Relaxed surfaces of Sr2Nb5O9 (P4/mmm)

Miller indices refer to the conventional cell with roughly a = 4.1 Å, c = 12.0 Å. A slab's termination, or an adsorbate's site, needn't be the most stable one. Unless it was free, the lattice is the bulk crystal's, which may come from another functional.

A (001) slab with N added as an adsorbate (1 N, 20 Nb, 36 O and 8 Sr atoms), relaxed in RPBE with the first 34 atoms held:
65
Lattice="8.3983 0 0 0 8.3983 0 0 0 27.6186" pbc="T T F"
O 2.1 1.635 6.657
O 6.299 1.635 6.657
O 2.1 6.763 6.657
O 6.299 6.763 6.657
Sr 0 0 6.757
Sr 4.199 0 6.757
Nb 2.1 2.143 8.422
Nb 6.299 2.143 8.422
Nb 2.1 6.255 8.422
Nb 6.299 6.255 8.422
O 2.1 4.199 8.54
O 6.299 4.199 8.54
O 0 2.047 8.573
O 4.199 2.047 8.573
O 0 6.352 8.573
O 4.199 6.352 8.573
O 2.1 0 8.798
O 6.299 0 8.798
O 2.1 2.1 10.484
O 6.299 2.1 10.484
O 2.1 6.299 10.484
O 6.299 6.299 10.484
Sr 0 0 10.582
Sr 4.199 0 10.582
Sr 0 4.199 10.582
Sr 4.199 4.199 10.582
O 2.1 0 12.476
O 6.299 0 12.476
O 0 2.1 12.476
O 4.199 2.1 12.476
O 2.1 4.199 12.476
O 6.299 4.199 12.476
O 0 6.299 12.476
O 4.199 6.299 12.476
Nb 2.1 2.094 12.559
Nb 6.299 2.101 12.557
Nb 2.1 6.304 12.56
Nb 6.299 6.304 12.558
Nb 2.099 0.013 14.634
O 4.206 0.005 14.634
O 8.391 0.005 14.635
Nb 0.015 2.103 14.605
Nb 4.184 2.103 14.605
Nb 2.1 4.177 14.631
O 4.201 4.196 14.634
Nb 6.299 4.213 14.603
O 8.396 4.196 14.633
Nb 4.213 6.3 14.633
Nb 8.385 6.3 14.633
Nb 6.299 8.365 14.6
O 2.099 0.013 16.749
Nb 2.1 2.059 16.66
O 4.214 2.16 16.75
O 6.299 4.214 16.699
Nb 2.1 6.374 16.67
Nb 6.299 6.353 16.653
O 8.383 2.161 16.75
O 2.099 4.193 16.773
O 4.2 6.225 16.773
O 8.397 6.224 16.773
O 6.299 8.382 16.764
Nb 6.298 1.992 17.119
Sr 4.278 4.141 18.407
Sr 8.32 4.14 18.406
N 6.298 2.542 18.827

A (001) slab with OH added as an adsorbate (1 H, 20 Nb, 37 O and 8 Sr atoms), relaxed in RPBE with the first 34 atoms held:
66
Lattice="8.3983 0 0 0 8.3983 0 0 0 27.6186" pbc="T T F"
O 2.1 1.635 6.657
O 6.299 1.635 6.657
O 2.1 6.763 6.657
O 6.299 6.763 6.657
Sr 0 0 6.757
Sr 4.199 0 6.757
Nb 2.1 2.143 8.422
Nb 6.299 2.143 8.422
Nb 2.1 6.255 8.422
Nb 6.299 6.255 8.422
O 2.1 4.199 8.54
O 6.299 4.199 8.54
O 0 2.047 8.573
O 4.199 2.047 8.573
O 0 6.352 8.573
O 4.199 6.352 8.573
O 2.1 0 8.798
O 6.299 0 8.798
O 2.1 2.1 10.484
O 6.299 2.1 10.484
O 2.1 6.299 10.484
O 6.299 6.299 10.484
Sr 0 0 10.582
Sr 4.199 0 10.582
Sr 0 4.199 10.582
Sr 4.199 4.199 10.582
O 2.1 0 12.476
O 6.299 0 12.476
O 0 2.1 12.476
O 4.199 2.1 12.476
O 2.1 4.199 12.476
O 6.299 4.199 12.476
O 0 6.299 12.476
O 4.199 6.299 12.476
Nb 2.1 2.093 12.552
Nb 6.299 2.097 12.551
Nb 2.1 6.3 12.557
Nb 6.299 6.301 12.553
O 0 0.001 14.603
Nb 2.1 0.011 14.613
O 4.199 0.001 14.603
Nb 6.299 0.005 14.619
Nb 4.204 2.1 14.626
Nb 8.393 2.1 14.626
O -0.001 4.199 14.62
Nb 2.1 4.206 14.614
O 4.2 4.199 14.62
Nb 6.299 4.192 14.625
Nb 0 6.3 14.617
Nb 4.199 6.3 14.617
Nb 2.1 2.001 16.647
Nb 2.1 6.336 16.639
Nb 6.299 6.362 16.647
O 6.299 0 16.735
Nb 6.299 2.036 16.658
O 2.1 4.181 16.736
O 4.205 6.232 16.747
O 8.392 6.232 16.747
O 2.1 8.386 16.746
O 0.003 2.17 16.766
O 4.196 2.17 16.766
O 6.299 4.198 16.768
Sr 0.065 4.264 18.347
Sr 4.134 4.264 18.347
O 2.1 5.749 18.893
H 2.1 6.522 19.479

A (001) slab with OH added as an adsorbate (1 H, 20 Nb, 37 O and 8 Sr atoms), relaxed in RPBE with the first 34 atoms held:
66
Lattice="8.3983 0 0 0 8.3983 0 0 0 27.6186" pbc="T T F"
O 2.1 1.635 6.657
O 6.299 1.635 6.657
O 2.1 6.763 6.657
O 6.299 6.763 6.657
Sr 0 0 6.757
Sr 4.199 0 6.757
Nb 2.1 2.143 8.422
Nb 6.299 2.143 8.422
Nb 2.1 6.255 8.422
Nb 6.299 6.255 8.422
O 2.1 4.199 8.54
O 6.299 4.199 8.54
O 0 2.047 8.573
O 4.199 2.047 8.573
O 0 6.352 8.573
O 4.199 6.352 8.573
O 2.1 0 8.798
O 6.299 0 8.798
O 2.1 2.1 10.484
O 6.299 2.1 10.484
O 2.1 6.299 10.484
O 6.299 6.299 10.484
Sr 0 0 10.582
Sr 4.199 0 10.582
Sr 0 4.199 10.582
Sr 4.199 4.199 10.582
O 2.1 0 12.476
O 6.299 0 12.476
O 0 2.1 12.476
O 4.199 2.1 12.476
O 2.1 4.199 12.476
O 6.299 4.199 12.476
O 0 6.299 12.476
O 4.199 6.299 12.476
Nb 2.099 2.099 12.553
Nb 6.299 2.097 12.551
Nb 2.099 6.299 12.553
Nb 6.299 6.301 12.551
Nb 2.1 0 14.617
O 4.202 0 14.597
Nb 6.299 0 14.618
O 8.396 0 14.597
Nb 4.206 2.099 14.62
Nb 8.392 2.099 14.621
O 0 4.199 14.619
Nb 2.1 4.199 14.617
O 4.2 4.199 14.619
Nb 6.299 4.199 14.623
Nb 4.206 6.299 14.62
Nb 8.392 6.299 14.621
Nb 2.1 2.027 16.591
Nb 2.1 6.372 16.591
O 2.1 0 16.73
O 6.299 0 16.736
Nb 6.3 2.037 16.659
Nb 6.3 6.361 16.659
O 0.008 2.162 16.765
O 4.193 2.161 16.765
O 2.1 4.199 16.76
O 6.3 4.199 16.751
O 0.008 6.236 16.765
O 4.193 6.237 16.765
Sr 0.059 4.199 18.39
Sr 4.147 4.199 18.377
O 2.108 4.199 19.725
H 2.108 4.199 20.695

A (001) slab with H added as an adsorbate (1 H, 20 Nb, 36 O and 8 Sr atoms), relaxed in RPBE with the first 50 atoms held:
65
Lattice="8.3983 0 0 0 8.3983 0 0 0 27.6186" pbc="T T F"
O 2.1 1.636 6.656
O 6.299 1.636 6.656
O 2.1 6.763 6.656
O 6.299 6.763 6.656
Sr 0 0 6.756
Sr 4.199 0 6.756
Nb 2.1 2.143 8.422
Nb 6.299 2.143 8.422
Nb 2.1 6.255 8.422
Nb 6.299 6.255 8.422
O 2.1 4.199 8.54
O 6.299 4.199 8.54
O 0 2.047 8.574
O 4.199 2.047 8.574
O 0 6.352 8.574
O 4.199 6.352 8.574
O 2.1 0 8.798
O 6.299 0 8.798
O 2.1 2.1 10.484
O 6.299 2.1 10.484
O 2.1 6.299 10.484
O 6.299 6.299 10.484
Sr 0 0 10.582
Sr 4.199 0 10.582
Sr 0 4.199 10.582
Sr 4.199 4.199 10.582
O 2.1 0 12.476
O 6.299 0 12.476
O 0 2.1 12.476
O 4.199 2.1 12.476
O 2.1 4.199 12.476
O 6.299 4.199 12.476
O 0 6.299 12.476
O 4.199 6.299 12.476
Nb 2.1 2.1 12.617
Nb 6.299 2.1 12.617
Nb 2.1 6.299 12.617
Nb 6.299 6.299 12.617
O 0 0 14.625
Nb 2.1 0 14.625
O 4.199 0 14.625
Nb 6.299 0 14.625
Nb 0 2.1 14.625
Nb 4.199 2.1 14.625
O 0 4.199 14.625
Nb 2.1 4.199 14.625
O 4.199 4.199 14.625
Nb 6.299 4.199 14.625
Nb 0 6.299 14.625
Nb 4.199 6.299 14.625
O 2.1 0.001 16.749
Nb 2.1 2.03 16.663
Nb 6.299 1.993 16.66
O 6.299 4.17 16.744
Nb 6.299 6.338 16.67
Nb 2.1 6.37 16.658
O 4.2 2.167 16.773
O 8.397 2.167 16.773
O 2.1 4.196 16.773
O 0.012 6.226 16.763
O 4.187 6.226 16.763
O 6.299 8.383 16.758
Sr 4.248 4.247 18.305
Sr 8.35 4.247 18.305
H 6.299 5.877 18.608

A (001) slab with OH added as an adsorbate (1 H, 20 Nb, 37 O and 8 Sr atoms), relaxed in RPBE with the first 50 atoms held:
66
Lattice="8.3983 0 0 0 8.3983 0 0 0 27.6186" pbc="T T F"
O 2.1 1.636 6.656
O 6.299 1.636 6.656
O 2.1 6.763 6.656
O 6.299 6.763 6.656
Sr 0 0 6.756
Sr 4.199 0 6.756
Nb 2.1 2.143 8.422
Nb 6.299 2.143 8.422
Nb 2.1 6.255 8.422
Nb 6.299 6.255 8.422
O 2.1 4.199 8.54
O 6.299 4.199 8.54
O 0 2.047 8.574
O 4.199 2.047 8.574
O 0 6.352 8.574
O 4.199 6.352 8.574
O 2.1 0 8.798
O 6.299 0 8.798
O 2.1 2.1 10.484
O 6.299 2.1 10.484
O 2.1 6.299 10.484
O 6.299 6.299 10.484
Sr 0 0 10.582
Sr 4.199 0 10.582
Sr 0 4.199 10.582
Sr 4.199 4.199 10.582
O 2.1 0 12.476
O 6.299 0 12.476
O 0 2.1 12.476
O 4.199 2.1 12.476
O 2.1 4.199 12.476
O 6.299 4.199 12.476
O 0 6.299 12.476
O 4.199 6.299 12.476
Nb 2.1 2.1 12.617
Nb 6.299 2.1 12.617
Nb 2.1 6.299 12.617
Nb 6.299 6.299 12.617
O 0 0 14.625
Nb 2.1 0 14.625
O 4.199 0 14.625
Nb 6.299 0 14.625
Nb 0 2.1 14.625
Nb 4.199 2.1 14.625
O 0 4.199 14.625
Nb 2.1 4.199 14.625
O 4.199 4.199 14.625
Nb 6.299 4.199 14.625
Nb 0 6.299 14.625
Nb 4.199 6.299 14.625
Nb 2.1 2.033 16.666
Nb 6.299 1.995 16.659
O 6.299 4.174 16.749
Nb 6.299 6.33 16.651
Nb 2.1 6.358 16.66
O 2.1 8.394 16.745
O 4.202 2.167 16.771
O 8.396 2.167 16.771
O 2.1 4.193 16.771
O 0.007 6.223 16.76
O 4.193 6.223 16.76
O 6.299 8.379 16.758
Sr 4.262 4.26 18.354
Sr 8.335 4.26 18.354
O 6.299 5.762 18.891
H 6.299 6.542 19.468

A (001) slab with OH added as an adsorbate (1 H, 20 Nb, 37 O and 8 Sr atoms), relaxed in RPBE with the first 50 atoms held:
66
Lattice="8.3983 0 0 0 8.3983 0 0 0 27.6186" pbc="T T F"
O 2.1 1.636 6.656
O 6.299 1.636 6.656
O 2.1 6.763 6.656
O 6.299 6.763 6.656
Sr 0 0 6.756
Sr 4.199 0 6.756
Nb 2.1 2.143 8.422
Nb 6.299 2.143 8.422
Nb 2.1 6.255 8.422
Nb 6.299 6.255 8.422
O 2.1 4.199 8.54
O 6.299 4.199 8.54
O 0 2.047 8.574
O 4.199 2.047 8.574
O 0 6.352 8.574
O 4.199 6.352 8.574
O 2.1 0 8.798
O 6.299 0 8.798
O 2.1 2.1 10.484
O 6.299 2.1 10.484
O 2.1 6.299 10.484
O 6.299 6.299 10.484
Sr 0 0 10.582
Sr 4.199 0 10.582
Sr 0 4.199 10.582
Sr 4.199 4.199 10.582
O 2.1 0 12.476
O 6.299 0 12.476
O 0 2.1 12.476
O 4.199 2.1 12.476
O 2.1 4.199 12.476
O 6.299 4.199 12.476
O 0 6.299 12.476
O 4.199 6.299 12.476
Nb 2.1 2.1 12.617
Nb 6.299 2.1 12.617
Nb 2.1 6.299 12.617
Nb 6.299 6.299 12.617
O 0 0 14.625
Nb 2.1 0 14.625
O 4.199 0 14.625
Nb 6.299 0 14.625
Nb 0 2.1 14.625
Nb 4.199 2.1 14.625
O 0 4.199 14.625
Nb 2.1 4.199 14.625
O 4.199 4.199 14.625
Nb 6.299 4.199 14.625
Nb 0 6.299 14.625
Nb 4.199 6.299 14.625
Nb 6.299 2.026 16.605
Nb 6.299 6.373 16.607
O 2.1 0 16.745
O 6.299 0 16.741
Nb 2.1 2.038 16.669
Nb 2.1 6.36 16.669
O 4.206 2.163 16.773
O 8.391 2.163 16.773
O 2.1 4.199 16.757
O 6.299 4.199 16.771
O 4.206 6.235 16.773
O 8.391 6.235 16.773
Sr 4.257 4.196 18.394
Sr 8.34 4.196 18.394
O 6.299 4.155 19.737
H 6.299 4.129 20.706

A (001) slab with Cl added as an adsorbate (1 Cl, 20 Nb, 36 O and 8 Sr atoms), relaxed in RPBE with the first 34 atoms held:
65
Lattice="8.3983 0 0 0 8.3983 0 0 0 27.6186" pbc="T T F"
O 2.1 1.635 6.657
O 6.299 1.635 6.657
O 2.1 6.763 6.657
O 6.299 6.763 6.657
Sr 0 0 6.757
Sr 4.199 0 6.757
Nb 2.1 2.143 8.422
Nb 6.299 2.143 8.422
Nb 2.1 6.255 8.422
Nb 6.299 6.255 8.422
O 2.1 4.199 8.54
O 6.299 4.199 8.54
O 0 2.047 8.573
O 4.199 2.047 8.573
O 0 6.352 8.573
O 4.199 6.352 8.573
O 2.1 0 8.798
O 6.299 0 8.798
O 2.1 2.1 10.484
O 6.299 2.1 10.484
O 2.1 6.299 10.484
O 6.299 6.299 10.484
Sr 0 0 10.582
Sr 4.199 0 10.582
Sr 0 4.199 10.582
Sr 4.199 4.199 10.582
O 2.1 0 12.476
O 6.299 0 12.476
O 0 2.1 12.476
O 4.199 2.1 12.476
O 2.1 4.199 12.476
O 6.299 4.199 12.476
O 0 6.299 12.476
O 4.199 6.299 12.476
Nb 2.1 2.097 12.554
Nb 6.299 2.098 12.556
Nb 2.1 6.301 12.552
Nb 6.299 6.304 12.552
Nb 4.203 2.096 14.62
Nb 8.395 2.096 14.62
O 0 4.197 14.627
Nb 2.1 4.206 14.619
O 4.199 4.197 14.627
Nb 6.299 4.192 14.622
Nb 0.004 6.296 14.621
Nb 4.195 6.296 14.621
O 0 8.395 14.606
Nb 2.1 8.397 14.611
O 4.199 8.395 14.606
Nb 6.299 8.391 14.616
Nb 2.1 2.026 16.645
Nb 6.299 2.033 16.643
Nb 6.299 6.38 16.642
O 2.1 0.002 16.737
Nb 2.1 6.374 16.657
O 6.299 8.391 16.733
O 0.008 2.166 16.752
O 4.191 2.166 16.752
O 2.1 4.201 16.756
O 6.299 4.201 16.768
O -0.001 6.233 16.761
O 4.2 6.233 16.761
Sr 0.002 4.181 18.312
Sr 4.197 4.181 18.312
Cl 6.299 2.448 19.435

A (001) slab with Cl added as an adsorbate (1 Cl, 20 Nb, 36 O and 8 Sr atoms), relaxed in RPBE with the first 34 atoms held:
65
Lattice="8.3983 0 0 0 8.3983 0 0 0 27.6186" pbc="T T F"
O 2.1 1.635 6.657
O 6.299 1.635 6.657
O 2.1 6.763 6.657
O 6.299 6.763 6.657
Sr 0 0 6.757
Sr 4.199 0 6.757
Nb 2.1 2.143 8.422
Nb 6.299 2.143 8.422
Nb 2.1 6.255 8.422
Nb 6.299 6.255 8.422
O 2.1 4.199 8.54
O 6.299 4.199 8.54
O 0 2.047 8.573
O 4.199 2.047 8.573
O 0 6.352 8.573
O 4.199 6.352 8.573
O 2.1 0 8.798
O 6.299 0 8.798
O 2.1 2.1 10.484
O 6.299 2.1 10.484
O 2.1 6.299 10.484
O 6.299 6.299 10.484
Sr 0 0 10.582
Sr 4.199 0 10.582
Sr 0 4.199 10.582
Sr 4.199 4.199 10.582
O 2.1 0 12.476
O 6.299 0 12.476
O 0 2.1 12.476
O 4.199 2.1 12.476
O 2.1 4.199 12.476
O 6.299 4.199 12.476
O 0 6.299 12.476
O 4.199 6.299 12.476
Nb 2.1 2.099 12.552
Nb 6.299 2.098 12.553
Nb 2.1 6.299 12.552
Nb 6.299 6.3 12.553
O 0.003 0 14.597
Nb 2.1 -0.001 14.606
O 4.197 0 14.597
Nb 6.299 0.003 14.619
Nb 0.005 2.1 14.618
Nb 4.194 2.1 14.618
O 0 4.199 14.628
Nb 2.1 4.199 14.619
O 4.199 4.199 14.628
Nb 6.299 4.201 14.621
Nb 0.005 6.299 14.619
Nb 4.194 6.299 14.619
Nb 6.299 2.024 16.597
Nb 6.299 6.373 16.593
O 2.1 -0.001 16.738
O 6.299 0 16.729
Nb 2.1 2.021 16.652
O 2.1 4.201 16.747
Nb 2.1 6.376 16.653
O 4.204 2.158 16.765
O 8.394 2.158 16.765
O 6.299 4.199 16.786
O 4.204 6.242 16.765
O 8.394 6.242 16.765
Sr 0.006 4.202 18.326
Sr 4.193 4.202 18.326
Cl 6.299 4.272 20.27

A (001) slab (10 Nb, 18 O and 4 Sr atoms), relaxed in r2SCAN with the first 17 atoms held:
32
Lattice="4.1505 0 0 0 8.301 0 0 0 27.438" pbc="T T F"
O 2.075 1.585 6.667
O 2.075 6.716 6.667
Sr 0 0 6.767
Nb 2.075 2.114 8.41
Nb 2.075 6.187 8.41
O 2.075 4.15 8.54
O 0 2.013 8.565
O 0 6.288 8.565
O 2.075 0 8.793
O 2.075 2.075 10.433
O 2.075 6.226 10.433
Sr 0 0 10.535
Sr 0 4.15 10.535
O 2.075 0 12.375
O 0 2.075 12.375
O 2.075 4.15 12.375
O 0 6.226 12.375
Nb 2.075 2.07 12.47
Nb 2.075 6.231 12.47
O 0 0 14.496
Nb 2.075 0 14.501
Nb 0 2.076 14.506
O 0 4.15 14.519
Nb 2.075 4.15 14.504
Nb 0 6.225 14.506
Nb 2.075 2.003 16.524
Nb 2.075 6.298 16.524
O 2.075 0 16.609
O 0 2.147 16.627
O 2.075 4.15 16.635
O 0 6.154 16.627
Sr 0 4.15 18.127

A (001) slab (10 Nb, 18 O and 4 Sr atoms), relaxed in r2SCAN with the first 15 atoms held:
32
Lattice="4.1505 0 0 0 8.301 0 0 0 27.438" pbc="T T F"
Sr 0 4.15 6.799
O 2.075 0 8.315
O 0 2.149 8.302
O 2.075 4.15 8.295
O 0 6.152 8.302
Nb 2.075 2.003 8.4
Nb 2.075 6.297 8.4
O 0 0 10.427
Nb 2.075 0 10.427
Nb 0 2.075 10.427
O 0 4.15 10.427
Nb 2.075 4.15 10.427
Nb 0 6.226 10.427
Nb 2.075 2.075 12.41
Nb 2.075 6.226 12.41
O 2.075 0 12.545
O 0 2.067 12.524
O 2.075 4.15 12.494
O 0 6.234 12.524
Sr 0 0 14.486
O 2.075 2.212 14.456
O 2.075 6.089 14.456
Sr 0 4.15 14.56
O 2.075 0 16.052
O 0 2.018 16.341
O 0 6.283 16.341
Nb 2.075 2.113 16.497
O 2.075 4.15 16.454
Nb 2.075 6.188 16.497
Sr 0 0 18.176
O 2.075 1.552 18.235
O 2.075 6.749 18.235

A (001) slab with F added as an adsorbate (1 F, 20 Nb, 36 O and 8 Sr atoms), relaxed in r2SCAN with the first 34 atoms held:
65
Lattice="8.301 0 0 0 8.301 0 0 0 27.438" pbc="T T F"
O 2.075 1.585 6.667
O 6.226 1.585 6.667
O 2.075 6.716 6.667
O 6.226 6.716 6.667
Sr 0 0 6.767
Sr 4.15 0 6.767
Nb 2.075 2.114 8.41
Nb 6.226 2.114 8.41
Nb 2.075 6.187 8.41
Nb 6.226 6.187 8.41
O 2.075 4.15 8.54
O 6.226 4.15 8.54
O 0 2.013 8.565
O 4.15 2.013 8.565
O 0 6.288 8.565
O 4.15 6.288 8.565
O 2.075 0 8.793
O 6.226 0 8.793
O 2.075 2.075 10.433
O 6.226 2.075 10.433
O 2.075 6.226 10.433
O 6.226 6.226 10.433
Sr 0 0 10.535
Sr 4.15 0 10.535
Sr 0 4.15 10.535
Sr 4.15 4.15 10.535
O 2.075 0 12.375
O 6.226 0 12.375
O 0 2.075 12.375
O 4.15 2.075 12.375
O 2.075 4.15 12.375
O 6.226 4.15 12.375
O 0 6.226 12.375
O 4.15 6.226 12.375
Nb 2.075 2.073 12.47
Nb 6.226 2.072 12.473
Nb 2.075 6.23 12.468
Nb 6.226 6.236 12.47
Nb 0.001 2.074 14.509
Nb 4.149 2.074 14.509
Nb 6.226 4.149 14.496
O 0.001 4.15 14.512
Nb 2.075 4.16 14.516
O 4.149 4.15 14.512
Nb 0.008 6.225 14.513
Nb 4.142 6.225 14.513
O 0 8.3 14.497
Nb 2.075 8.298 14.506
O 4.15 8.3 14.497
Nb 6.226 8.287 14.5
Nb 2.075 2.01 16.532
Nb 6.226 2.043 16.505
Nb 2.075 6.285 16.548
Nb 6.226 6.324 16.525
O 2.075 0 16.611
O 6.226 0.018 16.61
O 0.003 2.154 16.624
O 4.148 2.154 16.624
O 6.226 4.175 16.592
O 4.153 6.147 16.636
O 8.298 6.147 16.636
O 2.075 4.152 16.652
Sr 4.221 4.098 18.17
Sr 8.23 4.098 18.17
F 6.226 2.679 18.68
